Relaxed structures: Im-3m Na(100) on I4/mmm In(101)

5 cells of Na(100) on 9 of In(101), with [01-1] along [10-1]; the film is strained by +0.6% and −2.6% in the plane and +2.0% along its normal. The learned potential PET-MAD placed the film on the substrate, for up to three pairs of terminations. DFT then relaxed up to 6 Å on each side of the interface, with the rest of the substrate held and the rest of the film rigid, and the same atoms of each slab alone.

The interface (In45Na30), relaxed in r2SCAN+rVV10:
75
Lattice="0 5.7638 0 -14.8815 2.8819 0 0 0 38.4" pbc="T T F"
In -4.96 1.05 7.357
In -1.653 1.05 7.357
In -13.228 3.932 7.357
In -9.921 3.932 7.357
In -6.614 3.932 7.357
In -3.307 3.932 7.357
In 0 3.932 7.357
In -11.575 6.814 7.357
In -8.268 6.814 7.357
In 0 0.064 10.065
In -11.574 2.946 10.065
In -8.267 2.946 10.065
In -4.96 2.946 10.065
In -1.653 2.946 10.065
In -13.228 5.828 10.065
In -9.921 5.828 10.065
In -6.614 5.828 10.065
In -3.307 5.828 10.065
In -9.921 1.969 12.696
In -6.614 1.969 12.696
In -3.307 1.969 12.696
In 0 1.969 12.696
In -11.575 4.851 12.696
In -8.268 4.851 12.696
In -4.96 4.851 12.696
In -1.653 4.851 12.696
In -13.228 7.733 12.696
In -1.629 1.01 15.345
In -4.904 0.997 15.416
In -6.539 3.825 15.406
In -3.26 3.833 15.392
In -13.169 3.889 15.41
In -9.919 3.907 15.365
In -14.754 6.785 15.384
In -11.514 6.78 15.403
In -8.179 6.783 15.36
In -1.394 3.188 18.023
In -6.535 5.548 18.032
In -3.383 5.568 18.028
In -9.691 6.082 18.032
In -0.223 0.314 18.052
In -8.538 3.193 18.053
In -11.84 2.623 18.189
In -12.971 5.502 18.194
In -4.975 2.574 18.289
Na -7.664 1.506 20.516
Na -2.247 1.519 20.52
Na -10.744 4.445 20.506
Na -14.074 7.31 20.512
Na -4.947 4.602 20.709
Na -13.898 4.437 22.461
Na -10.903 7.328 22.454
Na -7.931 4.424 22.694
Na -1.987 4.431 22.72
Na -4.961 1.67 22.832
Na -10.958 4.453 24.691
Na -13.834 7.329 24.695
Na -8.012 1.558 24.764
Na -1.912 1.562 24.771
Na -4.964 4.511 24.83
Na -4.96 1.579 27.053
Na -13.889 4.461 27.053
Na -7.936 4.461 27.053
Na -1.984 4.461 27.053
Na -10.912 7.343 27.053
Na -7.936 1.578 29.157
Na -1.984 1.578 29.157
Na -10.913 4.46 29.157
Na -4.96 4.46 29.157
Na -13.889 7.342 29.157
Na -4.955 1.578 31.349
Na -13.884 4.46 31.349
Na -7.931 4.46 31.349
Na -1.979 4.46 31.349
Na -10.908 7.342 31.349

The strained slab of Im-3m Na(100) alone (Na30), relaxed in r2SCAN+rVV10:
30
Lattice="0 5.7638 0 -14.8815 2.8819 0 0 0 24" pbc="T T F"
Na -7.93 1.578 6.643
Na -1.977 1.578 6.643
Na -10.906 4.46 6.643
Na -4.953 4.46 6.643
Na -13.882 7.342 6.643
Na -4.958 1.579 8.837
Na -13.886 4.461 8.837
Na -7.934 4.461 8.837
Na -1.981 4.461 8.837
Na -10.91 7.343 8.837
Na -7.935 1.579 10.943
Na -1.983 1.579 10.943
Na -10.912 4.461 10.943
Na -4.959 4.461 10.943
Na -13.888 7.343 10.943
Na -4.959 1.581 13.061
Na -13.887 4.463 13.061
Na -7.935 4.463 13.061
Na -1.982 4.463 13.061
Na -10.911 7.345 13.061
Na -7.935 1.58 15.164
Na -1.982 1.58 15.164
Na -10.911 4.462 15.164
Na -4.959 4.462 15.164
Na -13.888 7.344 15.164
Na -4.954 1.581 17.357
Na -13.883 4.462 17.357
Na -7.93 4.462 17.357
Na -1.977 4.462 17.357
Na -10.906 7.344 17.357
